Relaxed point defects in Zr6O (P-31m)

Each is one defect in a periodic cell, named by the atoms that it adds and removes. Nearby atoms may have rearranged, and its site needn't be the most stable one. Unless it was free, the lattice is the bulk crystal's, which may come from another functional.

One interstitial O atom (O13Zr72), relaxed in r2SCAN with the lattice free:
85
Lattice="5.6497 -9.7856 -5.1847 -11.2994 0 -5.1847 5.6497 9.7856 -5.1847" pbc="T T T"
Zr -0.926 -1.615 -14.26
Zr 1.867 0.005 -14.252
Zr -0.927 1.626 -14.248
Zr -1.883 -3.271 -11.693
Zr 0.939 -1.61 -11.692
Zr -1.859 0.009 -11.693
Zr 3.783 0.012 -11.692
Zr 0.938 1.621 -11.694
Zr -1.886 3.284 -11.691
O -2.818 -4.885 -10.379
O 0.006 0.006 -10.379
O 5.651 -0.003 -10.383
O -2.818 4.904 -10.379
Zr -0.935 -8.159 -9.065
Zr -3.75 -6.499 -9.064
Zr 1.9 -6.505 -9.067
Zr -6.603 -4.886 -9.067
Zr -0.952 -4.885 -9.066
Zr 4.698 -4.888 -9.062
Zr -3.753 -3.271 -9.065
Zr 1.899 -3.272 -9.067
Zr 7.544 -3.268 -9.075
Zr -6.575 -1.61 -9.066
Zr -0.924 -1.61 -9.065
Zr 4.722 -1.612 -9.064
Zr -3.777 0.009 -9.065
Zr 1.871 0.005 -9.064
Zr 7.527 0.01 -9.075
Zr -6.573 1.621 -9.064
Zr -0.927 1.622 -9.066
Zr 4.729 1.619 -9.067
Zr -3.749 3.284 -9.067
Zr 1.9 3.274 -9.065
Zr 7.547 3.284 -9.062
Zr -6.598 4.899 -9.064
Zr -0.95 4.902 -9.067
Zr 4.701 4.893 -9.062
Zr -3.75 6.517 -9.062
Zr 1.94 6.521 -9.072
Zr -0.933 8.177 -9.062
Zr 0.935 -8.157 -6.511
Zr -1.886 -6.496 -6.506
Zr 3.764 -6.505 -6.506
Zr -4.687 -4.887 -6.509
Zr 0.965 -4.888 -6.511
Zr 6.615 -4.885 -6.507
Zr -7.536 -3.269 -6.511
Zr -1.88 -3.268 -6.498
Zr 3.765 -3.272 -6.507
Zr -4.71 -1.615 -6.498
Zr 0.942 -1.612 -6.509
Zr 6.588 -1.61 -6.508
Zr -7.503 0.005 -6.506
Zr -1.863 0.01 -6.498
Zr 3.793 0.005 -6.509
Zr -4.708 1.626 -6.509
Zr 0.935 1.619 -6.506
Zr 6.591 1.622 -6.507
Zr -7.535 3.286 -6.509
Zr -1.883 3.284 -6.511
Zr 3.764 3.274 -6.508
Zr -4.682 4.9 -6.507
Zr 0.963 4.893 -6.511
Zr 6.614 4.902 -6.506
Zr -1.881 6.516 -6.506
Zr 3.724 6.521 -6.501
Zr 0.966 8.209 -6.501
O -2.829 -4.887 -5.191
O 2.828 -4.889 -5.194
O -5.638 0.017 -5.191
O 0.013 -0.003 -5.191
O 5.658 0.006 -5.194
O -2.814 4.897 -5.194
O 2.843 4.899 -5.198
Zr 1.896 -3.27 -3.883
Zr -0.952 -1.577 -3.887
Zr -3.792 -0.032 -3.887
Zr 1.881 0.012 -3.881
Zr -0.921 1.628 -3.878
Zr 1.9 3.29 -3.882
O -2.818 -1.624 -2.602
Zr 0.947 -1.608 -1.326
Zr -1.844 -0.032 -1.317
Zr 0.949 1.626 -1.323
O 0.002 0.017 -0.013
